Relaxed point defects in InGaAsP (R3m)

Each is one defect in a periodic cell, named by the atoms that it adds and removes. Nearby atoms may have rearranged, and its site needn't be the most stable one. Unless it was free, the lattice is the bulk crystal's, which may come from another functional.

Sb in place of one Ga atom (As23Ga22In23P23Sb, charge +1, atomic moments summing to 0.5 μB), relaxed in r2SCAN+rVV10:
92
Lattice="0 2.3471 13.4107 12.1959 -2.3471 6.7053 10.1633 10.562 0" pbc="T T T"
P 6.096 3.536 2.535
P 8.123 7.034 2.537
P 12.171 7.044 2.534
P 10.159 10.561 2.541
P 4.051 -0.005 2.552
Ga 4.078 2.343 3.23
Ga 8.115 2.364 3.235
Ga 6.082 5.872 3.24
Ga 10.148 5.853 3.221
Ga 12.179 9.384 3.247
As 10.149 -1.166 5.681
As 8.147 2.342 5.668
As 12.204 2.343 5.672
As 4.105 2.371 5.657
As 10.166 5.838 5.654
As 6.107 5.875 5.672
As 14.222 5.871 5.678
As 8.13 9.387 5.685
As 12.2 9.392 5.691
As 16.263 9.388 5.675
In 12.199 -2.288 6.698
In 2.077 1.195 6.662
In 6.113 1.172 6.689
In 10.174 1.181 6.711
In 14.228 1.182 6.713
In 4.073 4.707 6.7
In 8.125 4.682 6.693
In 12.198 4.685 6.7
In 16.236 4.687 6.714
In 10.163 8.181 6.655
In 14.234 8.211 6.701
In 18.284 8.218 6.712
P 6.145 1.166 9.234
P 2.281 1.311 9.208
P 8.118 4.644 9.24
P 12.215 4.646 9.245
P 4.09 4.736 9.247
P 10.158 7.957 9.208
P 14.24 8.208 9.248
P 10.183 1.163 9.255
P 14.243 1.153 9.256
P 16.249 4.693 9.255
P 18.303 8.209 9.254
Ga 8.154 -0.007 9.938
Ga 6.087 3.501 9.949
Ga 20.322 7.03 9.946
Sb 10.159 10.558 9.851
Ga 12.206 -0.004 9.957
Ga 10.166 3.502 9.952
Ga 14.236 3.489 9.956
Ga 2.073 3.611 9.962
Ga 8.062 6.952 9.958
Ga 12.26 6.956 9.962
Ga 16.267 7.033 9.95
Ga 14.334 10.545 9.96
As 8.109 0.015 12.367
As 12.205 -0.004 12.401
As 2.056 3.53 12.387
As 6.099 3.52 12.38
As 10.174 3.51 12.381
As 14.234 3.521 12.387
As 8.134 7.016 12.378
As 12.198 7.02 12.383
As 16.261 7.043 12.382
As 14.243 10.575 12.382
As 10.152 10.556 12.467
In 12.204 2.347 13.409
In 4.076 2.35 13.423
In 8.132 2.353 13.403
In 10.163 5.847 13.408
In 6.084 5.862 13.408
In 14.237 5.86 13.417
In 18.285 5.866 13.407
In 8.058 9.348 13.404
In 12.245 9.356 13.4
In 16.261 9.38 13.412
In 20.299 9.402 13.364
P 8.097 2.381 15.945
P 10.159 5.861 15.946
P 20.093 9.51 15.915
P 12.194 2.353 15.955
P 14.221 5.871 15.958
P 18.288 5.872 15.954
P 16.204 9.395 15.953
Ga 6.078 1.177 16.656
Ga 10.119 1.264 16.669
Ga 12.19 4.698 16.651
Ga 16.257 4.716 16.658
Ga 14.188 8.212 16.656
Ga 18.181 8.2 16.67
As 16.262 4.699 19.089
As 18.265 8.225 19.091

Sb in place of one Ga atom (As12Ga11In12P12Sb, charge +2), loosely relaxed in HSE06:
48
Lattice="-8.1306 2.3471 -6.7053 -2.0326 -8.2149 -6.7053 -10.1633 1.1736 6.7053" pbc="T T T"
P -10.161 -5.87 -10.871
Ga -10.166 -3.527 -10.184
As -4.071 -7.025 -7.729
As -14.226 -3.5 -7.723
As -10.157 -3.506 -7.747
As -6.092 -3.521 -7.731
As -8.122 -0.022 -7.732
In -12.177 -4.7 -6.778
In -8.139 -4.703 -6.774
In -16.187 -4.745 -6.697
In -4.078 -4.693 -6.696
In -10.169 -1.173 -6.715
In -6.106 -1.19 -6.697
In -8.212 2.293 -6.696
P -16.272 -4.692 -4.168
P -8.062 -4.658 -4.194
P -4.067 -4.698 -4.167
P -12.276 -4.644 -4.2
P -18.295 -1.189 -4.168
P -14.238 -1.18 -4.172
P -10.16 -1.159 -4.174
P -6.099 -1.177 -4.168
P -12.176 2.338 -4.172
Ga -16.261 -2.35 -3.458
Ga -4.081 -2.358 -3.46
Ga -10.145 1.179 -3.463
Ga -6.102 1.17 -3.478
Ga -14.291 -5.913 -3.439
Sb -10.168 -5.88 -3.44
Ga -6.036 -5.914 -3.441
Ga -12.177 -2.27 -3.439
Ga -8.138 -2.274 -3.442
Ga -14.148 1.148 -3.437
As -8.117 -2.364 -1.019
As -12.216 -2.347 -1.022
As -4.055 -2.341 -1.031
As -14.238 1.153 -1.02
As -10.179 1.161 -1.029
As -6.079 1.165 -1.04
As -10.164 -5.873 -0.889
In -8.125 0.01 -0.075
In -6.071 -3.503 0.002
In -10.174 -3.44 0.008
In -12.202 -0.006 0.001
In -4.059 -0.006 -0.007
P -8.125 -0.105 2.502
P -12.217 -0.013 2.536
Ga -10.234 -1.21 3.262

Sb in place of one Ga atom (As12Ga11In12P12Sb, charge +1, atomic moments summing to 0.5 μB), relaxed in HSE06:
48
Lattice="-8.1306 2.3471 -6.7053 -2.0326 -8.2149 -6.7053 -10.1633 1.1736 6.7053" pbc="T T T"
P -10.191 -5.885 -10.861
Ga -10.151 -3.554 -10.151
As -4.1 -7.026 -7.708
As -14.23 -3.496 -7.72
As -10.159 -3.544 -7.702
As -6.062 -3.504 -7.732
As -8.134 -0.042 -7.709
In -16.229 -4.713 -6.704
In -12.215 -4.701 -6.722
In -8.088 -4.676 -6.725
In -4.058 -4.691 -6.678
In -14.196 -1.155 -6.694
In -10.172 -1.201 -6.684
In -6.092 -1.175 -6.679
In -8.218 2.293 -6.7
P -16.306 -4.679 -4.162
P -12.397 -4.631 -4.172
P -7.885 -4.559 -4.194
P -18.297 -1.222 -4.162
P -14.214 -1.165 -4.16
P -4.01 -4.693 -4.144
P -10.152 -1.18 -4.144
P -6.067 -1.133 -4.145
P -12.192 2.355 -4.144
Sb -10.168 -5.873 -3.542
Ga -16.238 -2.338 -3.457
Ga -14.339 -5.89 -3.426
Ga -5.99 -5.869 -3.44
Ga -12.194 -2.294 -3.43
Ga -8.075 -2.26 -3.441
Ga -4.06 -2.347 -3.442
Ga -14.18 1.148 -3.429
Ga -10.173 1.165 -3.446
Ga -6.122 1.195 -3.447
As -8.11 -2.366 -1.016
As -12.197 -2.347 -1.005
As -4.042 -2.339 -1.009
As -14.228 1.166 -1.004
As -10.178 1.163 -1.005
As -6.112 1.18 -0.998
As -10.198 -5.892 -0.949
In -10.161 -3.491 0.002
In -12.201 -0.006 0.026
In -8.146 -0.018 -0.017
In -4.088 -0.001 0.022
P -8.175 -0.209 2.533
P -12.21 -0.009 2.563
Ga -10.237 -1.259 3.279

Sb in place of one Ga atom (As12Ga11In12P12Sb), loosely relaxed in HSE06:
48
Lattice="-8.1306 2.3471 -6.7053 -2.0326 -8.2149 -6.7053 -10.1633 1.1736 6.7053" pbc="T T T"
P -10.209 -5.895 -10.887
Ga -10.134 -3.582 -10.134
As -4.122 -7.032 -7.7
As -10.151 -3.576 -7.666
As -14.218 -3.501 -7.724
As -6.055 -3.499 -7.743
As -8.15 -0.059 -7.703
In -16.262 -4.687 -6.74
In -12.237 -4.702 -6.665
In -4.054 -4.691 -6.674
In -14.2 -1.16 -6.703
In -10.184 -1.218 -6.664
In -6.09 -1.17 -6.675
In -8.052 -4.655 -6.644
P -16.337 -4.665 -4.18
P -18.299 -1.254 -4.179
P -14.186 -1.149 -4.166
P -3.956 -4.696 -4.137
P -12.491 -4.627 -4.136
P -7.782 -4.5 -4.146
P -10.144 -1.2 -4.124
P -6.043 -1.085 -4.138
P -12.205 2.372 -4.124
Sb -10.185 -5.882 -3.73
Ga -16.213 -2.323 -3.472
Ga -10.187 1.156 -3.452
Ga -14.39 -5.871 -3.421
Ga -5.948 -5.822 -3.444
Ga -12.21 -2.315 -3.429
Ga -4.052 -2.342 -3.446
Ga -8.014 -2.249 -3.446
Ga -14.207 1.145 -3.427
Ga -6.139 1.224 -3.431
As -10.197 -5.892 -1.092
As -8.108 -2.357 -1.02
As -12.194 -2.341 -0.999
As -4.04 -2.338 -1.006
As -14.222 1.168 -0.997
As -10.162 1.17 -0.999
As -6.136 1.203 -0.963
In -10.157 -3.533 -0.034
In -12.189 0.001 0.036
In -8.155 -0.041 0.038
In -4.109 -0.003 0.042
In -0.054 -0.036 -0.047
P -8.217 -0.293 2.568
P -12.209 -0.006 2.575
Ga -10.248 -1.311 3.282

Sb in place of one Ga atom (As12Ga11In12P12Sb, charge -2), relaxed in HSE06:
48
Lattice="-8.1306 2.3471 -6.7053 -2.0326 -8.2149 -6.7053 -10.1633 1.1736 6.7053" pbc="T T T"
P -10.217 -5.931 -10.946
Ga -10.141 -3.639 -10.167
As -6.038 -3.493 -7.768
As -4.138 -7.06 -7.737
As -14.198 -3.562 -7.701
As -10.2 -3.598 -7.692
As -8.189 -0.078 -7.749
In -16.284 -4.682 -6.693
In -4.05 -4.724 -6.683
In -8.072 -4.622 -6.691
In -10.212 -1.233 -6.683
In -6.114 -1.157 -6.688
In -12.22 -4.758 -6.548
P -7.556 -4.292 -4.245
P -18.342 -1.33 -4.213
P -14.195 -1.153 -4.191
P -16.361 -4.654 -4.14
P -3.945 -4.715 -4.141
P -10.237 -1.247 -4.143
P -6.05 -1.03 -4.139
P -12.26 2.359 -4.136
P -12.309 -4.804 -4.046
Sb -9.37 -6.094 -3.718
Ga -14.35 -5.804 -3.496
Ga -12.279 -2.471 -3.5
Ga -16.213 -2.304 -3.503
Ga -4.079 -2.335 -3.466
Ga -8.065 -2.149 -3.462
Ga -10.235 1.14 -3.524
Ga -14.329 1.182 -3.464
Ga -5.969 -5.847 -3.431
Ga -6.147 1.273 -3.413
As -10.115 -5.896 -1.167
As -12.212 -2.357 -1.045
As -8.134 -2.337 -1.038
As -4.077 -2.343 -1.02
As -14.249 1.184 -1.017
As -10.188 1.173 -1.046
As -6.194 1.2 -0.927
In -10.179 -3.566 -0.072
In -6.11 -3.541 -0.024
In -12.216 -0.014 -0.005
In -4.13 0 0.03
In -8.235 -0.045 0.099
P -12.272 -0.008 2.546
P -8.35 -0.373 2.583
Ga -10.343 -1.385 3.2
In -10.172 1.153 6.566

Sb in place of one Ga atom (As12Ga11In12P12Sb, charge -4), relaxed in HSE06:
48
Lattice="-8.1306 2.3471 -6.7053 -2.0326 -8.2149 -6.7053 -10.1633 1.1736 6.7053" pbc="T T T"
P -10.233 -5.896 -10.761
Ga -10.051 -3.526 -10.191
As -6.27 -3.607 -7.765
As -10.258 -3.546 -7.759
As -4.121 -7.052 -7.691
As -14.336 -3.564 -7.695
As -8.172 -0.02 -7.693
In -16.483 -4.673 -6.716
In -4.179 -4.67 -6.684
In -6.146 -1.267 -6.676
In -10.185 -1.227 -6.673
In -12.286 -4.696 -6.606
In -8.186 2.33 -6.585
In -8.411 -4.838 -6.538
P -6.904 -3.997 -4.545
P -16.282 -4.62 -4.174
P -18.244 -1.209 -4.176
P -14.166 -1.121 -4.178
P -12.255 -4.754 -4.09
P -3.886 -4.694 -4.141
P -10.178 -1.25 -4.125
P -6.042 -1.014 -4.131
P -12.297 2.395 -4.121
Sb -9.279 -5.248 -3.896
Ga -14.285 -5.819 -3.474
Ga -12.219 -2.441 -3.465
Ga -16.163 -2.28 -3.463
Ga -4.054 -2.321 -3.459
Ga -10.249 1.144 -3.456
Ga -14.353 1.226 -3.463
Ga -6.063 1.281 -3.479
Ga -6.018 -5.815 -3.413
Ga -8.091 -2.34 -3.413
As -10.353 -5.964 -1.169
As -12.25 -2.366 -1.001
As -8.232 -2.404 -0.988
As -4.082 -2.346 -0.996
As -6.183 1.125 -1.04
As -14.288 1.154 -0.998
As -10.201 1.166 -0.985
In -10.265 -3.704 -0.009
In -6.137 -3.532 -0.021
In -12.237 -0.01 0.035
In -4.137 0.022 0.037
In -8.196 -0.063 0.102
P -12.217 0 2.585
P -8.236 0.016 2.618
Ga -10.154 -1.229 3.228

Sb in place of one Ga atom (As12Ga11In12P12Sb, charge -3, atomic moments summing to 0.4 μB), relaxed in HSE06:
48
Lattice="-8.1306 2.3471 -6.7053 -2.0326 -8.2149 -6.7053 -10.1633 1.1736 6.7053" pbc="T T T"
In -10.174 -5.87 -13.267
P -10.228 -5.892 -10.743
Ga -10.078 -3.503 -10.194
As -6.28 -3.611 -7.771
As -10.278 -3.518 -7.767
As -4.087 -7.061 -7.672
As -14.352 -3.564 -7.702
As -8.167 -0.001 -7.673
In -16.479 -4.687 -6.701
In -4.191 -4.668 -6.715
In -6.143 -1.275 -6.708
In -10.179 -1.211 -6.663
In -8.418 -4.853 -6.629
In -12.302 -4.679 -6.633
P -7.141 -4.118 -4.477
P -3.912 -4.673 -4.174
P -16.266 -4.632 -4.165
P -18.251 -1.182 -4.175
P -14.172 -1.117 -4.186
P -6.014 -1.028 -4.167
P -12.307 -4.691 -4.117
P -10.157 -1.216 -4.114
P -12.234 2.386 -4.112
Sb -9.542 -5.374 -4.049
Ga -16.177 -2.281 -3.465
Ga -6.061 1.262 -3.476
Ga -14.283 -5.826 -3.432
Ga -5.935 -5.803 -3.404
Ga -12.224 -2.385 -3.45
Ga -4.036 -2.318 -3.449
Ga -8.002 -2.23 -3.402
Ga -10.221 1.146 -3.395
Ga -14.293 1.209 -3.45
As -10.33 -5.957 -1.165
As -12.252 -2.357 -0.993
As -8.24 -2.402 -0.993
As -4.083 -2.354 -0.994
As -14.271 1.145 -0.992
As -6.152 1.079 -1.044
As -10.191 1.166 -0.95
In -10.27 -3.699 -0.007
In -6.147 -3.534 -0.029
In -4.098 0.006 0.046
In -8.178 -0.072 0.092
In -12.229 -0.011 0.053
P -12.191 0.011 2.597
P -8.19 -0.02 2.605
Ga -10.142 -1.213 3.271

Sb in place of one Ga atom (As12Ga11In12P12Sb, charge -1, atomic moments summing to 0.4 μB), loosely relaxed in HSE06:
48
Lattice="-8.1306 2.3471 -6.7053 -2.0326 -8.2149 -6.7053 -10.1633 1.1736 6.7053" pbc="T T T"
P -10.232 -5.905 -10.919
Ga -10.117 -3.617 -10.129
As -4.133 -7.044 -7.714
As -10.169 -3.601 -7.653
As -14.204 -3.529 -7.712
As -6.033 -3.487 -7.748
As -8.165 -0.064 -7.716
In -16.27 -4.691 -6.729
In -8.037 -4.651 -6.667
In -4.043 -4.708 -6.668
In -14.223 -1.175 -6.703
In -10.19 -1.23 -6.663
In -6.097 -1.152 -6.668
In -12.241 -4.731 -6.595
P -16.373 -4.664 -4.172
P -7.63 -4.413 -4.175
P -18.312 -1.287 -4.168
P -14.192 -1.148 -4.165
P -12.464 -4.717 -4.086
P -3.936 -4.713 -4.123
P -10.19 -1.236 -4.123
P -6.046 -1.062 -4.123
P -12.255 2.346 -4.125
Sb -9.871 -5.671 -3.74
Ga -14.416 -5.867 -3.457
Ga -12.246 -2.401 -3.455
Ga -16.211 -2.325 -3.483
Ga -10.221 1.134 -3.475
Ga -14.301 1.163 -3.454
Ga -5.918 -5.864 -3.433
Ga -4.057 -2.347 -3.446
Ga -8.034 -2.203 -3.43
Ga -6.163 1.254 -3.428
As -10.143 -5.861 -1.125
As -12.195 -2.35 -1.013
As -8.123 -2.329 -1.003
As -4.055 -2.346 -1.002
As -14.226 1.169 -1.011
As -10.163 1.168 -1.008
As -6.165 1.197 -0.954
In -10.161 -3.54 -0.02
In -12.195 -0.005 0.028
In -4.122 -0.002 0.041
In -8.18 -0.026 0.111
P -8.281 -0.208 2.621
P -12.235 -0.024 2.574
Ga -10.251 -1.335 3.246
In -10.184 1.157 6.602

Cl in place of one As atom (As11ClGa12In12P12, charge +2), loosely relaxed in r2SCAN+rVV10:
48
Lattice="-8.1306 2.3471 -6.7053 -2.0326 -8.2149 -6.7053 -10.1633 1.1736 6.7053" pbc="T T T"
P -10.142 -5.858 -10.832
Ga -10.189 -3.508 -10.153
As -4.015 -6.987 -7.76
As -8.052 0.008 -7.761
As -6.146 -3.554 -7.731
As -14.28 -3.467 -7.744
As -10.186 -3.486 -7.727
In -12.231 -4.672 -6.743
In -8.195 -4.738 -6.736
In -4.111 -4.667 -6.675
In -6.091 -1.234 -6.676
In -14.171 -1.142 -6.668
In -10.117 -1.138 -6.713
In -16.121 -4.812 -6.641
In -8.27 2.26 -6.63
P -12.212 -4.68 -4.176
P -8.134 -4.697 -4.174
P -10.153 -1.161 -4.17
P -12.179 2.347 -4.166
P -16.281 -4.694 -4.137
P -4.085 -4.692 -4.148
P -18.301 -1.198 -4.137
P -14.224 -1.173 -4.146
P -6.105 -1.192 -4.148
Ga -10.168 -5.87 -3.753
Ga -14.222 -5.895 -3.49
Ga -6.102 -5.886 -3.478
Ga -4.072 -2.351 -3.452
Ga -16.247 -2.343 -3.456
Ga -12.171 -2.326 -3.488
Ga -8.147 -2.341 -3.479
Ga -14.2 1.183 -3.491
Ga -10.161 1.172 -3.453
Ga -6.097 1.144 -3.446
As -12.236 -2.362 -1.052
As -14.257 1.137 -1.055
Cl -10.143 -5.863 -1.048
As -8.107 -2.423 -1.041
As -4.027 -2.329 -1.024
As -6.075 1.127 -1.021
As -10.137 1.186 -1.026
In -12.172 0.007 -0.025
In -8.127 -0.047 -0.039
In -4.008 0.015 -0.005
In -10.189 -3.353 0.062
P -12.209 -0.012 2.523
P -8.127 -0.02 2.527
Ga -10.179 -1.161 3.214

Cl in place of one As atom (As11ClGa12In12P12), loosely relaxed in r2SCAN+rVV10:
48
Lattice="-8.1306 2.3471 -6.7053 -2.0326 -8.2149 -6.7053 -10.1633 1.1736 6.7053" pbc="T T T"
P -10.203 -5.828 -10.705
Ga -10.169 -3.459 -10.035
As -14.211 -3.516 -7.763
As -6.166 -3.507 -7.755
As -4.017 -6.992 -7.712
As -10.126 -3.318 -7.623
As -8.059 0.476 -7.61
In -8.182 -4.808 -6.876
In -12.14 -4.592 -6.699
In -6.28 -1.162 -6.71
In -10.046 -0.909 -6.665
In -16.015 -4.924 -6.644
P -8.088 -4.704 -4.338
P -12.183 -4.694 -4.151
P -4.071 -4.687 -4.175
P -14.232 -1.187 -4.171
P -12.197 2.33 -4.155
P -16.324 -4.669 -4.141
P -6.161 -1.211 -4.146
P -10.165 -1.129 -4.128
P -18.33 -1.063 -4.033
Ga -10.09 -5.939 -3.939
Ga -6.1 -5.882 -3.519
Ga -8.186 -2.414 -3.454
Ga -16.3 -2.282 -3.469
Ga -12.18 -2.328 -3.456
Ga -4.097 -2.345 -3.472
Ga -14.228 1.169 -3.479
Ga -14.246 -5.856 -3.442
Ga -6.156 1.137 -3.438
Ga -10.179 1.194 -3.379
Cl -9.628 -6.231 -1.674
As -8.367 -2.712 -1.008
As -12.137 -2.359 -1.027
As -4.084 -2.35 -1.03
As -14.274 1.017 -1.03
As -6.149 0.991 -1.013
As -10.149 1.236 -0.957
In -8.251 -0.294 -0.136
In -6.136 -3.507 -0.006
In -14.265 -3.425 -0.043
In -12.159 -0.028 0.022
In -4.009 0.004 0
In -11.935 -6.439 0.221
In -10.467 -3.971 0.166
P -8.137 -0.092 2.403
P -12.23 0.022 2.564
Ga -10.168 -1.067 3.356

Cl in place of one As atom (As11ClGa12In12P12, charge -2), loosely relaxed in r2SCAN+rVV10:
48
Lattice="-8.1306 2.3471 -6.7053 -2.0326 -8.2149 -6.7053 -10.1633 1.1736 6.7053" pbc="T T T"
P -10.126 -5.861 -10.576
Ga -10.158 -3.465 -10.04
As -14.638 -3.624 -7.744
As -6.143 -3.562 -7.738
As -3.652 -7.23 -7.573
As -10.298 -3.379 -7.625
As -8.072 0.431 -7.576
In -8.25 -4.783 -6.969
In -4.124 -4.804 -6.753
In -12.462 -4.594 -6.823
In -6.21 -1.193 -6.755
In -10.049 -0.986 -6.704
In -16.753 -4.873 -6.505
In -19.517 -4.231 -6.246
P -8.059 -4.667 -4.446
P -12.237 -4.666 -4.298
Ga -10.123 -5.856 -4.167
P -4.08 -4.714 -4.157
P -14.224 -1.186 -4.21
P -6.11 -1.197 -4.162
P -10.149 -1.138 -4.149
P -12.149 2.317 -4.148
P -16.151 -4.74 -3.987
P -18.267 -1.079 -3.988
Ga -6.151 -5.883 -3.486
Ga -8.155 -2.406 -3.488
Ga -4.066 -2.359 -3.465
Ga -12.176 -2.337 -3.482
Ga -14.205 1.168 -3.48
Ga -16.235 -2.347 -3.443
Ga -10.148 1.168 -3.362
Ga -14.132 -5.896 -3.306
Ga -6.031 1.13 -3.339
Cl -9.985 -5.797 -1.963
As -8.407 -2.676 -1.041
As -4.118 -2.397 -1.017
As -12.251 -2.335 -1.034
As -14.236 1.099 -1.033
As -6.027 0.957 -0.922
As -10.104 1.191 -0.944
In -6.198 -3.598 -0.056
In -8.162 -0.305 -0.12
In -12.169 0.003 0.02
In -3.833 -0.025 0.006
In -10.546 -3.871 0.195
P -8.116 -0.068 2.402
P -12.182 -0.006 2.578
Ga -10.126 -1.098 3.396

Cl in place of one As atom (As11ClGa12In12P12, charge -4), loosely relaxed in r2SCAN+rVV10:
48
Lattice="-8.1306 2.3471 -6.7053 -2.0326 -8.2149 -6.7053 -10.1633 1.1736 6.7053" pbc="T T T"
P -10.16 -5.862 -10.684
Ga -10.109 -3.488 -10.086
As -14.594 -3.625 -7.747
As -6.212 -3.599 -7.748
As -10.289 -3.397 -7.653
As -3.739 -7.18 -7.589
As -8.081 0.351 -7.601
In -8.334 -4.825 -6.783
In -4.135 -4.741 -6.756
In -6.182 -1.227 -6.76
In -12.446 -4.577 -6.738
In -10.075 -1.02 -6.68
In -16.792 -4.823 -6.613
In -19.572 -4.264 -6.415
Ga -10.1 -5.83 -4.558
P -7.816 -4.521 -4.342
P -3.982 -4.695 -4.168
P -12.366 -4.64 -4.222
P -14.187 -1.151 -4.224
P -6.058 -1.105 -4.173
P -10.13 -1.155 -4.126
P -12.171 2.367 -4.129
P -16.198 -4.689 -4.037
P -18.253 -1.124 -4.048
Ga -6.036 -5.777 -3.464
Ga -12.214 -2.355 -3.481
Ga -16.197 -2.311 -3.453
Ga -8.018 -2.346 -3.476
Ga -4.034 -2.329 -3.48
Ga -14.252 1.166 -3.49
Ga -10.165 1.179 -3.383
Ga -6.051 1.203 -3.385
Ga -14.222 -5.815 -3.312
Cl -9.924 -5.782 -2.187
As -8.386 -2.64 -1.054
As -4.119 -2.38 -1.019
As -12.25 -2.293 -1.026
As -6.07 0.982 -0.953
As -14.227 1.094 -1.035
As -10.081 1.221 -0.953
In -6.201 -3.596 -0.066
In -8.173 -0.306 -0.051
In -12.143 0.045 0.037
In -3.9 -0.001 0.022
In -10.53 -3.929 0.074
P -8.176 -0.18 2.46
P -12.163 0.025 2.596
Ga -10.12 -1.19 3.375

Cl in place of one As atom (As11ClGa12In12P12, charge -3, atomic moments summing to 0.5 μB), loosely relaxed in r2SCAN+rVV10:
48
Lattice="-8.1306 2.3471 -6.7053 -2.0326 -8.2149 -6.7053 -10.1633 1.1736 6.7053" pbc="T T T"
P -10.149 -5.869 -10.625
Ga -10.134 -3.484 -10.057
As -14.613 -3.617 -7.748
As -6.142 -3.567 -7.741
As -3.685 -7.222 -7.583
As -10.291 -3.403 -7.63
As -8.083 0.396 -7.581
In -8.25 -4.783 -6.902
In -12.459 -4.6 -6.791
In -4.113 -4.791 -6.75
In -6.198 -1.198 -6.75
In -10.063 -1.015 -6.691
In -16.755 -4.842 -6.55
In -19.525 -4.251 -6.315
Ga -10.13 -5.859 -4.35
P -7.978 -4.624 -4.399
P -12.317 -4.661 -4.272
P -4.035 -4.716 -4.157
P -14.198 -1.169 -4.211
P -6.093 -1.16 -4.157
P -10.142 -1.155 -4.137
P -12.161 2.34 -4.139
P -16.171 -4.717 -4.004
P -18.255 -1.102 -4.002
Ga -6.107 -5.829 -3.483
Ga -12.191 -2.358 -3.478
Ga -8.092 -2.396 -3.485
Ga -4.055 -2.354 -3.474
Ga -14.225 1.166 -3.481
Ga -16.205 -2.328 -3.448
Ga -10.159 1.168 -3.376
Ga -6.046 1.161 -3.356
Ga -14.176 -5.866 -3.311
Cl -10.017 -5.796 -2.079
As -8.394 -2.659 -1.045
As -4.116 -2.393 -1.019
As -12.24 -2.331 -1.027
As -14.231 1.101 -1.029
As -10.103 1.194 -0.953
As -6.05 0.975 -0.928
In -6.196 -3.592 -0.055
In -8.171 -0.302 -0.086
In -12.165 0.007 0.027
In -3.865 -0.016 0.012
In -10.526 -3.901 0.158
P -8.15 -0.138 2.431
P -12.174 -0.003 2.586
Ga -10.12 -1.144 3.394

Cl in place of one As atom (As11ClGa12In12P12, charge -1, atomic moments summing to 0.6 μB), loosely relaxed in r2SCAN+rVV10:
48
Lattice="-8.1306 2.3471 -6.7053 -2.0326 -8.2149 -6.7053 -10.1633 1.1736 6.7053" pbc="T T T"
P -10.139 -5.856 -10.612
Ga -10.177 -3.466 -10.048
As -6.135 -3.552 -7.75
As -14.577 -3.56 -7.744
As -3.68 -7.16 -7.613
As -10.282 -3.362 -7.636
As -8.033 0.38 -7.618
In -8.243 -4.768 -6.969
In -12.427 -4.589 -6.827
In -4.115 -4.755 -6.741
In -6.172 -1.2 -6.743
In -10.036 -0.974 -6.687
In -16.667 -4.769 -6.536
In -19.627 -4.302 -6.33
P -8.075 -4.669 -4.444
P -12.237 -4.656 -4.302
Ga -10.137 -5.859 -4.164
P -4.09 -4.702 -4.155
P -14.217 -1.175 -4.185
P -6.117 -1.195 -4.159
P -10.148 -1.136 -4.142
P -12.157 2.331 -4.141
P -16.192 -4.73 -4.003
P -18.287 -1.108 -4.013
Ga -6.159 -5.868 -3.496
Ga -8.154 -2.408 -3.497
Ga -4.071 -2.35 -3.468
Ga -16.238 -2.337 -3.453
Ga -12.17 -2.339 -3.472
Ga -14.212 1.182 -3.474
Ga -14.136 -5.891 -3.36
Ga -10.154 1.175 -3.368
Ga -6.056 1.13 -3.342
Cl -9.999 -5.813 -1.943
As -8.334 -2.649 -1.043
As -12.208 -2.36 -1.02
As -4.073 -2.357 -1.023
As -14.242 1.154 -1.022
As -10.107 1.201 -0.954
As -6.018 0.978 -0.931
In -8.156 -0.269 -0.129
In -6.13 -3.547 -0.032
In -12.172 0.008 0.006
In -3.825 0.002 0.021
In -10.422 -3.865 0.154
P -8.117 -0.067 2.394
P -12.19 -0.002 2.563
Ga -10.133 -1.097 3.338

Cl in place of one As atom (As11ClGa12In12P12, charge +1, atomic moments summing to 0.5 μB), loosely relaxed in r2SCAN+rVV10:
48
Lattice="-8.1306 2.3471 -6.7053 -2.0326 -8.2149 -6.7053 -10.1633 1.1736 6.7053" pbc="T T T"
P -10.158 -5.828 -10.719
Ga -10.175 -3.473 -10.053
As -14.231 -3.504 -7.761
As -6.191 -3.506 -7.754
As -4.042 -6.961 -7.744
As -8.069 0.362 -7.657
As -10.143 -3.361 -7.642
In -8.194 -4.793 -6.818
In -16.029 -4.913 -6.656
In -12.164 -4.61 -6.712
In -4.15 -4.601 -6.716
In -6.238 -1.169 -6.7
In -10.071 -0.968 -6.684
P -8.094 -4.71 -4.272
P -16.298 -4.694 -4.151
P -12.181 -4.697 -4.162
P -4.071 -4.693 -4.166
P -14.228 -1.193 -4.178
P -12.179 2.327 -4.159
P -6.143 -1.211 -4.147
P -10.155 -1.139 -4.146
P -18.315 -1.13 -4.046
Ga -10.104 -5.918 -3.86
Ga -14.224 -5.876 -3.473
Ga -6.091 -5.892 -3.504
Ga -8.174 -2.392 -3.455
Ga -16.265 -2.327 -3.469
Ga -12.172 -2.33 -3.495
Ga -4.088 -2.349 -3.473
Ga -14.205 1.158 -3.487
Ga -6.114 1.125 -3.433
Ga -10.166 1.179 -3.408
Cl -9.814 -6.076 -1.459
As -12.218 -2.364 -1.06
As -8.321 -2.607 -1.01
As -4.079 -2.352 -1.037
As -14.26 1.031 -1.044
As -6.109 1.031 -1.009
As -10.124 1.23 -0.985
In -8.192 -0.209 -0.093
In -6.133 -3.5 -0.008
In -12.133 -0.021 0.001
In -3.998 -0.013 0.005
In -10.421 -3.764 0.133
In -12.09 -6.614 0.179
P -8.116 -0.068 2.459
P -12.215 0.002 2.542
Ga -10.164 -1.096 3.308
